Relaxed crystal structures

Sn3S4 (R-3m), relaxed in r2SCAN+rVV10:
{"group": "R-3m", "cell": {"a": 3.913, "c": 37.183}, "sites": [["Sn", "3a", 0, 0, 0], ["Sn", "6c", 0, 0, 0.2407], ["S", "6c", 0, 0, 0.1283], ["S", "6c", 0, 0, 0.3748]]}

Pb3Se4 (R-3m), relaxed in r2SCAN+rVV10:
{"group": "R-3m", "cell": {"a": 4.205, "c": 38.594}, "sites": [["Pb", "3a", 0, 0, 0], ["Pb", "6c", 0, 0, 0.2367], ["Se", "6c", 0, 0, 0.136], ["Se", "6c", 0, 0, 0.3792]]}

Ge3Se4 (R-3m), relaxed in r2SCAN+rVV10:
{"group": "R-3m", "cell": {"a": 3.78, "c": 37.6}, "sites": [["Ge", "3a", 0, 0, 0], ["Ge", "6c", 0, 0, 0.2431], ["Se", "6c", 0, 0, 0.1265], ["Se", "6c", 0, 0, 0.3743]]}
